Relaxed point defects in Ga2O3 (Pbcn)

Each is one defect in a periodic cell, named by the atoms that it adds and removes. Nearby atoms may have rearranged, and its site needn't be the most stable one. Unless it was free, the lattice is the bulk crystal's, which may come from another functional.

Ga in place of one O atom (Ga33O47, charge -3), loosely relaxed in r2SCAN:
80
Lattice="0 9.9924 0 0 0 -10.2197 -7.3506 4.9962 -5.1099" pbc="T T T"
O -4.751 4.287 -13.321
Ga -6.158 7.025 -13.267
O -4.627 9.654 -13.294
O -6.227 11.967 -13.289
Ga -6.396 9.085 -12.642
Ga -4.493 11.382 -12.613
Ga -6.517 13.783 -12.628
Ga -4.31 6.169 -12.539
O -3.658 2.747 -11.488
O -7.338 10.284 -11.507
O -3.526 7.774 -11.391
O -4.816 10.534 -10.747
O -6.167 12.993 -10.738
O -4.734 5.487 -10.579
O -6.219 8.056 -10.487
Ga -0.838 3.75 -10.393
Ga -0.928 8.745 -10.369
Ga -2.885 11.246 -10.366
Ga -2.852 6.243 -10.27
Ga -6.484 6.212 -10.099
Ga -4.506 3.69 -10.021
Ga -4.49 8.73 -10.049
Ga -6.504 11.236 -10.047
O -1.275 1.993 -9.821
O -1.185 6.978 -9.688
O -2.537 4.442 -9.642
O -2.606 9.475 -9.632
O -0.04 4.882 -8.991
O -3.681 7.269 -8.864
O -0.125 9.548 -8.918
O -3.732 12.227 -8.913
O -7.301 14.713 -8.899
O -6.23 6.89 -8.16
O -4.827 9.463 -8.191
O -6.225 11.938 -8.173
O -4.793 4.424 -8.138
Ga -0.92 1.281 -7.821
Ga -2.921 3.753 -7.754
Ga -0.873 6.279 -7.831
Ga -2.865 8.722 -7.743
Ga -6.548 8.755 -7.613
Ga -4.529 6.255 -7.493
Ga -4.549 11.226 -7.468
Ga -6.508 13.722 -7.479
O -2.546 5.587 -7.135
O -1.203 7.989 -7.068
O -2.573 10.522 -7.12
O -1.352 3.114 -7.017
O -3.768 2.669 -6.357
O -7.344 5.196 -6.383
O -0.007 0.12 -6.305
O -3.761 7.749 -6.321
O -6.359 8.103 -5.855
O -4.722 5.462 -5.709
O -4.835 10.456 -5.607
O -6.228 13.007 -5.636
Ga -0.825 3.717 -5.286
Ga -2.817 6.27 -5.273
Ga -2.842 11.188 -5.25
Ga -0.822 8.747 -5.211
Ga -6.493 6.196 -5.071
Ga -6.523 11.235 -4.991
Ga -4.524 3.704 -4.948
Ga -4.727 8.579 -4.843
O -1.113 1.911 -4.596
O -2.527 4.462 -4.585
O -1.054 6.94 -4.592
O -2.467 9.466 -4.565
O -0.04 4.788 -3.848
O -3.429 7.27 -3.787
O -3.609 12.216 -3.848
Ga -2.818 3.698 -2.755
Ga -0.812 1.223 -2.723
Ga -0.869 6.252 -2.71
Ga -2.826 8.782 -2.706
O -1.15 3.048 -2.124
O -2.54 5.479 -1.976
O -1.108 8.04 -2.028
O -2.468 10.54 -1.979
O -0.064 5.297 -1.295

Ga in place of one O atom (Ga33O47, charge +2, atomic moments summing to 0.9 μB), loosely relaxed in r2SCAN:
80
Lattice="0 9.9924 0 0 0 -10.2197 -7.3506 4.9962 -5.1099" pbc="T T T"
O -7.302 14.886 -14.065
O -4.756 9.527 -13.38
O -4.755 4.371 -13.345
O -6.243 11.973 -13.315
Ga -6.522 9.109 -12.825
Ga -4.163 6.104 -12.749
Ga -4.512 11.299 -12.651
Ga -6.484 13.794 -12.647
Ga -6.19 6.948 -12.288
O -7.248 5.476 -11.622
O -3.676 2.724 -11.512
O -3.594 7.749 -11.467
O -4.832 10.504 -10.788
O -6.245 13.068 -10.783
O -4.772 5.494 -10.636
O -6.204 7.902 -10.579
Ga -0.875 3.777 -10.407
Ga -0.864 8.773 -10.396
Ga -2.888 11.25 -10.415
Ga -2.859 6.259 -10.316
Ga -4.504 3.704 -10.065
Ga -4.494 8.725 -10.074
Ga -6.516 11.221 -10.106
Ga -6.434 6.129 -9.832
O -1.148 1.964 -9.749
O -2.559 4.444 -9.687
O -1.164 7.021 -9.705
O -2.52 9.501 -9.653
O -0.099 4.902 -9.049
O -7.344 9.725 -8.994
O -3.692 7.264 -8.918
O -3.678 12.222 -8.949
O -4.822 4.44 -8.166
O -4.82 9.441 -8.207
O -6.225 11.935 -8.233
O -6.224 6.914 -8.059
Ga -1.167 1.203 -7.972
Ga -2.879 3.748 -7.811
Ga -0.879 6.345 -7.843
Ga -2.901 8.71 -7.815
Ga -4.489 6.239 -7.488
Ga -6.519 8.756 -7.541
Ga -4.548 11.245 -7.521
Ga -6.52 13.713 -7.526
O -1.219 2.989 -7.16
O -2.541 5.564 -7.157
O -1.115 8.148 -7.143
O -2.625 10.485 -7.105
O -3.706 2.72 -6.4
O -0.017 5.233 -6.441
O -3.677 7.723 -6.384
O -7.329 10.207 -6.432
O -4.824 10.532 -5.662
O -4.809 5.525 -5.637
O -6.245 13.052 -5.641
O -6.231 8.015 -5.514
Ga -0.836 3.707 -5.288
Ga -2.803 6.237 -5.299
Ga -0.857 8.699 -5.253
Ga -2.84 11.248 -5.259
Ga -6.546 6.192 -5.124
Ga -4.507 3.716 -4.988
Ga -4.484 8.746 -4.99
Ga -6.52 11.264 -5.021
O -1.135 1.93 -4.555
O -2.537 4.44 -4.61
O -1.1 6.912 -4.629
O -2.528 9.447 -4.6
O -3.596 7.271 -3.874
O -0.015 9.713 -3.863
O -3.661 12.228 -3.853
Ga -2.79 3.645 -2.757
Ga -0.899 1.223 -2.711
Ga -0.795 6.213 -2.745
Ga -2.811 8.729 -2.708
O -1.108 8.005 -2.074
O -1.113 3.022 -2.03
O -2.48 5.463 -2.026
O -2.561 10.52 -2.028
O -0.053 0.191 -1.328

Ga in place of one O atom (Ga33O47, charge +4, atomic moments summing to 0.7 μB), loosely relaxed in r2SCAN:
80
Lattice="0 9.9924 0 0 0 -10.2197 -7.3506 4.9962 -5.1099" pbc="T T T"
Ga -7.349 8.431 -14.056
O -4.805 9.557 -13.402
O -4.83 4.488 -13.337
O -6.262 11.877 -13.345
O -6.246 7.152 -13.091
Ga -4.464 11.321 -12.658
Ga -4.532 6.257 -12.62
Ga -6.509 13.749 -12.647
Ga -5.858 8.901 -12.054
O -7.332 10.141 -11.583
O -3.566 2.831 -11.494
O -7.273 5.204 -11.463
O -3.785 7.827 -11.505
Ga -1.496 3.903 -10.945
O -4.873 10.451 -10.836
O -6.189 12.989 -10.791
O -4.769 5.561 -10.743
O -6.186 8.047 -10.462
Ga -0.842 8.753 -10.351
Ga -2.818 11.253 -10.378
Ga -2.888 6.325 -10.34
Ga -4.564 3.727 -10.076
Ga -6.543 11.238 -10.069
Ga -6.477 6.207 -10.013
O -1.106 2.161 -9.912
Ga -4.411 8.757 -9.876
O -1.089 6.881 -9.653
O -2.522 9.484 -9.66
O -2.551 4.559 -9.596
O -3.705 12.231 -9.001
O -3.625 7.287 -8.889
O -0.001 9.899 -8.944
O -4.811 4.463 -8.21
O -6.247 11.961 -8.16
O -6.216 6.946 -8.083
O -4.799 9.472 -8.132
Ga -2.919 3.757 -7.81
Ga -0.874 6.309 -7.75
Ga -0.831 1.167 -7.664
Ga -2.812 8.755 -7.734
Ga -4.49 6.262 -7.502
Ga -6.51 8.759 -7.516
Ga -4.524 11.284 -7.532
Ga -6.521 13.763 -7.526
O -1.189 3.03 -7.337
O -2.535 5.553 -7.119
O -1.087 8.09 -7.146
O -2.541 10.536 -7.112
O -3.703 2.737 -6.417
O -3.646 7.733 -6.362
O -4.809 5.539 -5.667
O -4.816 10.549 -5.661
O -6.262 13.085 -5.633
O -6.159 8.025 -5.444
Ga -0.841 3.763 -5.261
Ga -0.83 8.768 -5.253
Ga -2.86 11.258 -5.277
Ga -2.827 6.287 -5.247
Ga -6.517 6.162 -5.113
Ga -4.539 3.758 -5.044
Ga -4.431 8.754 -4.969
Ga -6.477 11.304 -5.028
O -1.135 1.95 -4.697
O -2.553 4.476 -4.646
O -1.105 6.966 -4.618
O -2.541 9.46 -4.568
O -3.726 12.282 -3.889
O 0 4.81 -3.834
O -3.646 7.236 -3.777
O 0 9.758 -3.834
Ga -2.94 3.76 -2.902
Ga -0.874 1.21 -2.764
Ga -0.808 6.242 -2.708
Ga -2.786 8.722 -2.702
O -1.166 3.051 -2.318
O -1.16 7.993 -1.987
O -2.582 10.555 -2.035
O -2.478 5.456 -1.942
O -0.077 0.207 -1.315
O -0.02 5.142 -1.193

Ga in place of one O atom (Ga33O47, charge -2, atomic moments summing to 0.8 μB), loosely relaxed in r2SCAN:
80
Lattice="0 9.9924 0 0 0 -10.2197 -7.3506 4.9962 -5.1099" pbc="T T T"
O -4.661 9.61 -13.357
O -4.753 4.279 -13.32
O -6.229 11.96 -13.286
Ga -6.152 6.99 -13.212
Ga -6.426 9.068 -12.625
Ga -4.496 11.348 -12.632
Ga -6.512 13.777 -12.629
Ga -4.304 6.131 -12.507
O -3.668 2.737 -11.491
O -3.533 7.765 -11.397
O -4.835 10.522 -10.776
O -6.199 13.007 -10.737
O -4.733 5.478 -10.572
O -6.227 8.042 -10.472
Ga -0.819 3.744 -10.354
Ga -0.925 8.751 -10.374
Ga -2.9 11.246 -10.381
Ga -2.841 6.238 -10.267
Ga -6.482 6.209 -10.068
Ga -4.503 8.722 -10.051
Ga -4.515 3.684 -10.021
Ga -6.518 11.233 -10.045
O -1.279 1.974 -9.778
O -1.175 6.983 -9.685
O -2.529 4.433 -9.644
O -2.611 9.476 -9.648
O -0.036 4.881 -8.975
O -3.681 7.26 -8.879
O -0.151 9.58 -8.896
O -3.737 12.223 -8.924
O -7.317 14.725 -8.915
O -4.829 9.463 -8.192
O -6.236 11.946 -8.179
O -4.8 4.419 -8.14
O -6.23 6.898 -8.116
Ga -0.998 1.237 -7.881
Ga -2.897 3.746 -7.764
Ga -0.872 6.28 -7.821
Ga -2.857 8.714 -7.779
Ga -6.53 8.755 -7.558
Ga -4.519 6.242 -7.501
Ga -4.556 11.238 -7.484
Ga -6.515 13.73 -7.485
O -2.541 5.568 -7.134
O -1.185 8.004 -7.072
O -2.595 10.511 -7.127
O -1.321 3.049 -7.035
O -3.751 2.692 -6.366
O -0.01 5.276 -6.381
O -3.72 7.741 -6.365
O -0.002 0.187 -6.347
O -4.72 5.475 -5.703
O -6.266 8.125 -5.74
O -4.829 10.52 -5.635
O -6.234 13.023 -5.629
Ga -0.817 3.715 -5.273
Ga -2.823 6.263 -5.264
Ga -2.816 11.237 -5.267
Ga -0.823 8.755 -5.236
Ga -6.47 6.187 -5.057
Ga -6.531 11.248 -4.981
Ga -4.517 3.707 -4.948
Ga -4.548 8.72 -4.949
O -1.115 1.923 -4.568
O -2.524 4.454 -4.581
O -1.093 6.95 -4.579
O -2.497 9.474 -4.6
O -0.035 4.781 -3.826
O -3.548 7.312 -3.839
O -3.609 12.213 -3.846
Ga -0.819 1.225 -2.707
Ga -2.803 3.683 -2.743
Ga -0.848 6.244 -2.705
Ga -2.841 8.759 -2.704
O -1.126 3.039 -2.064
O -2.531 5.482 -1.993
O -1.114 8.04 -2.036
O -2.495 10.53 -1.997
O -0.003 0.206 -1.265
O -0.049 5.28 -1.281
